Relaxed structures: Pnma YAlO3(110) on Fd-3m C(111)

1 cell of YAlO3(110) on 8 of C(111), with [001] along [10-1]; the film is strained by −2.6% and −3.9% in the plane and +1.7% along its normal. The learned potential PET-MAD placed the film on the substrate, for up to three pairs of terminations. DFT then relaxed up to 6 Å on each side of the interface, with the rest of the substrate held and the rest of the film rigid, and the same atoms of each slab alone.

The interface (18 Al, 112 C, 8 H, 54 O and 18 Y atoms), relaxed in r2SCAN+rVV10:
210
Lattice="5.0329 0 0 0 8.7173 0 0 0 48" pbc="T T F"
H 1.26 0.726 6.566
H 3.776 0.726 6.566
H 0.002 2.905 6.566
H 2.518 2.905 6.566
H 1.26 5.085 6.566
H 3.776 5.085 6.566
H 0.002 7.264 6.566
H 2.518 7.264 6.566
C 1.259 0.726 7.667
C 3.775 0.726 7.667
C 0 2.905 7.667
C 2.517 2.905 7.667
C 1.259 5.085 7.667
C 3.775 5.085 7.667
C 0 7.264 7.667
C 2.517 7.264 7.667
C 0.001 1.452 8.151
C 2.517 1.452 8.151
C 1.259 3.631 8.151
C 3.775 3.631 8.151
C 0.001 5.811 8.151
C 2.517 5.811 8.151
C 1.259 7.99 8.151
C 3.775 7.99 8.151
C 0 1.452 9.693
C 2.517 1.452 9.693
C 1.258 3.632 9.693
C 3.775 3.632 9.693
C 0 5.811 9.693
C 2.517 5.811 9.693
C 1.258 7.99 9.693
C 3.775 7.99 9.693
C 0 0 10.205
C 2.517 0 10.205
C 1.259 2.179 10.205
C 3.775 2.179 10.205
C 0 4.358 10.205
C 2.517 4.358 10.205
C 1.259 6.537 10.205
C 3.775 6.537 10.205
C 0 0 11.743
C 2.517 0 11.743
C 1.258 2.179 11.743
C 3.775 2.179 11.743
C 0 4.359 11.743
C 2.517 4.359 11.743
C 1.258 6.538 11.743
C 3.775 6.538 11.743
C 1.258 0.726 12.256
C 3.775 0.726 12.256
C 0 2.906 12.256
C 2.517 2.906 12.256
C 1.258 5.085 12.256
C 3.775 5.085 12.256
C 0 7.264 12.256
C 2.517 7.264 12.256
C 1.258 0.726 13.797
C 3.775 0.726 13.797
C 0 2.906 13.797
C 2.517 2.906 13.797
C 1.258 5.085 13.797
C 3.775 5.085 13.797
C 0 7.264 13.797
C 2.517 7.264 13.797
C 0 1.453 14.311
C 2.517 1.453 14.311
C 1.258 3.632 14.311
C 3.775 3.632 14.311
C 0 5.811 14.311
C 2.517 5.811 14.311
C 1.258 7.991 14.311
C 3.775 7.991 14.311
C 0 1.453 15.852
C 2.517 1.453 15.852
C 1.258 3.632 15.852
C 3.775 3.632 15.852
C 0 5.811 15.852
C 2.517 5.811 15.852
C 1.258 7.991 15.852
C 3.775 7.991 15.852
C 0 0 16.366
C 2.517 0 16.366
C 1.258 2.179 16.366
C 3.775 2.179 16.366
C 0 4.359 16.366
C 2.517 4.359 16.366
C 1.258 6.538 16.366
C 3.775 6.538 16.366
C 0.007 0.004 17.908
C 2.516 0.001 17.907
C 1.247 2.18 17.933
C 3.761 2.182 17.929
C 0.002 4.356 17.919
C 2.511 4.361 17.928
C 1.267 6.536 17.887
C 3.783 6.531 17.904
C 1.263 0.725 18.437
C 3.773 0.739 18.413
C 2.491 2.918 18.391
C 5.018 2.908 18.427
C 1.26 5.093 18.413
C 3.782 5.079 18.43
C 2.515 7.248 18.403
C 0.027 7.253 18.401
C 3.772 0.723 19.949
C 2.546 7.243 19.936
C 0.033 7.257 19.934
C 1.286 0.734 20.002
C 1.295 5.08 20.038
C 3.787 5.068 19.973
C 0.005 2.91 20.06
C 2.531 2.893 20.231
C 1.284 3.62 20.298
C 3.805 7.98 20.297
C 5.028 1.43 20.486
C 0.007 5.812 20.484
C 2.562 5.803 20.534
C 1.306 7.979 20.457
C 2.531 1.424 20.562
C 3.793 3.663 20.608
O 4.944 1.358 21.918
O 4.905 5.869 21.928
O 1.391 7.955 21.9
Al 3.298 5.099 22.393
Y 3.741 7.993 22.43
Al 1.2 0.684 23.01
O 2.178 4.135 23.389
Y 3.69 2.494 23.554
O 3.218 6.453 23.865
O 2.718 0.421 24.019
O 0.772 2.005 24.138
Y 0.997 6.139 24.087
O 0.197 8.247 24.106
O 4.741 4.326 24.353
Al 1.209 3.49 25.061
Al 3.7 7.852 25.177
O 2.747 2.669 25.728
Y 1.261 0.761 25.981
O 1.614 5.006 26.014
O 4.746 6.714 26.164
O 2.235 7.492 26.194
O 4.127 0.5 26.32
Y 3.781 4.741 26.396
O 0.214 2.865 26.591
Al 3.726 2.006 27.274
Al 1.202 6.354 27.255
O 2.221 1.133 27.985
Y 3.653 7.951 28.135
O 3.311 3.489 28.285
O 0.157 5.244 28.373
O 2.674 5.974 28.374
O 0.794 7.728 28.465
Y 1.137 3.268 28.613
O 4.738 1.368 28.763
Al 1.2 0.504 29.469
Al 3.718 4.864 29.468
O 2.697 8.359 30.174
Y 1.264 6.458 30.325
O 1.607 1.997 30.473
O 4.761 3.752 30.561
O 2.244 4.482 30.565
O 4.123 6.238 30.654
Y 3.781 1.776 30.802
O 0.18 8.594 30.953
Al 1.2 3.371 31.658
Al 3.717 7.731 31.659
O 2.221 6.866 32.364
Y 3.653 4.967 32.514
O 3.311 0.506 32.664
O 0.157 2.261 32.752
O 2.674 2.99 32.753
O 0.794 4.744 32.844
Y 1.137 0.285 32.992
O 4.738 7.102 33.142
Al 3.718 1.881 33.847
Al 1.2 6.238 33.848
O 2.697 5.375 34.553
Y 1.264 3.474 34.704
O 4.761 0.769 34.94
O 2.244 1.499 34.944
O 1.607 7.731 34.852
O 4.123 3.254 35.032
Y 3.781 7.51 35.181
O 0.18 5.61 35.332
Al 3.712 4.737 36.037
Al 1.203 0.372 36.083
O 2.197 3.851 36.743
Y 3.644 1.979 36.861
O 3.309 6.215 37.027
O 2.71 0.012 37.124
O 0.166 7.938 37.069
O 0.768 1.703 37.347
Y 1.14 5.993 37.343
O 4.71 4.073 37.514
Al 3.774 7.598 38.177
Al 1.148 3.237 38.272
O 2.665 2.402 38.97
O 1.565 4.744 39.209
O 2.314 7.26 39.241
Y 1.361 0.479 39.334
O 4.799 6.44 39.291
O 4.254 0.225 39.36
Y 3.736 4.552 39.559
O 0.099 2.716 39.918
Al 3.761 1.698 40.172
Al 1.369 6.191 40.351
O 2.739 0.905 41.287
O 2.858 5.618 41.267
Y 3.717 7.604 41.291
O 0.796 7.452 41.458

The strained slab of Pnma YAlO3(110) alone (18 Al, 54 O and 18 Y atoms), relaxed in r2SCAN+rVV10:
90
Lattice="5.0329 0 0 0 8.7173 0 0 0 33.6" pbc="T T F"
O 1.609 8.018 7.006
Y 3.726 7.875 7.137
O 4.581 1.138 7.194
O 4.699 5.86 7.172
Al 1.033 0.567 8.104
Al 3.683 5.067 8.285
O 2.315 4.052 8.537
Y 3.703 2.212 8.901
Y 1.048 6.285 9.113
O 3.189 6.534 9.1
O 2.636 0.321 9.162
O 0.848 2.02 9.238
O 0.09 8.223 9.215
O 4.778 4.354 9.478
Al 1.261 3.527 10.181
Al 3.666 7.883 10.273
O 2.729 2.695 10.938
Y 1.266 0.77 11.112
O 1.633 5.06 11.108
O 4.736 6.757 11.327
O 4.124 0.557 11.416
O 2.244 7.539 11.382
Y 3.793 4.789 11.593
O 0.206 2.91 11.705
Al 3.728 2.03 12.422
Al 1.204 6.393 12.374
O 2.227 1.155 13.125
Y 3.659 7.974 13.275
O 3.316 3.512 13.425
O 0.162 5.267 13.513
O 2.68 5.997 13.514
O 0.8 7.751 13.605
Y 1.143 3.291 13.753
O 4.743 1.391 13.903
Al 1.206 0.527 14.609
Al 3.724 4.887 14.608
O 2.703 8.382 15.314
Y 1.27 6.481 15.465
O 1.613 2.02 15.613
O 4.767 3.775 15.701
O 2.25 4.505 15.705
O 4.129 6.261 15.793
Y 3.787 1.799 15.942
O 0.185 8.617 16.093
Al 1.206 3.394 16.798
Al 3.723 7.754 16.799
O 2.227 6.889 17.504
Y 3.659 4.99 17.654
O 3.316 0.529 17.804
O 0.162 2.284 17.892
O 2.68 3.014 17.893
O 0.8 4.767 17.983
Y 1.143 0.308 18.132
O 4.743 7.125 18.282
Al 3.724 1.904 18.987
Al 1.206 6.261 18.988
O 2.703 5.398 19.693
Y 1.27 3.497 19.844
O 1.613 7.754 19.992
O 4.767 0.792 20.08
O 2.25 1.522 20.083
O 4.129 3.277 20.172
Y 3.787 7.533 20.32
O 0.185 5.633 20.472
Al 1.209 0.395 21.223
Al 3.717 4.76 21.177
O 2.202 3.874 21.883
Y 3.65 2.002 22.001
O 3.315 6.238 22.167
O 0.172 7.961 22.209
O 2.716 0.035 22.264
O 0.774 1.726 22.487
Y 1.146 6.016 22.483
O 4.716 4.096 22.654
Al 3.78 7.621 23.317
Al 1.154 3.26 23.412
O 2.671 2.425 24.11
O 1.57 4.767 24.349
O 4.805 6.463 24.43
O 2.32 7.283 24.381
O 4.26 0.248 24.5
Y 1.367 0.502 24.474
Y 3.742 4.575 24.698
O 0.104 2.74 25.058
Al 3.767 1.721 25.312
Al 1.375 6.214 25.491
O 2.744 0.928 26.427
O 2.864 5.641 26.407
Y 3.723 7.627 26.431
O 0.802 7.475 26.598
